Relaxed surfaces of As5Th4S3 (P4mm)

Miller indices refer to the conventional cell with roughly a = 4.0 Å, c = 16.8 Å. A slab's termination, or an adsorbate's site, needn't be the most stable one. Unless it was free, the lattice is the bulk crystal's, which may come from another functional.

A (001) slab (5 As, 3 S and 4 Th atoms), relaxed in r2SCAN+rVV10 with the first 4 atoms held:
12
Lattice="4.0334 0 0 0 4.0334 0 0 0 30.2477" pbc="T T F"
Th 0 0 13.235
S 2.017 2.017 13.912
As 0 0 16.191
Th 2.017 2.017 16.968
S 0 0 7.744
Th 2.017 2.017 8.604
As 2.017 0 10.859
As 0 2.017 10.859
As 2.017 0 19.367
As 0 2.017 19.367
Th 0 0 21.627
S 2.017 2.017 22.493
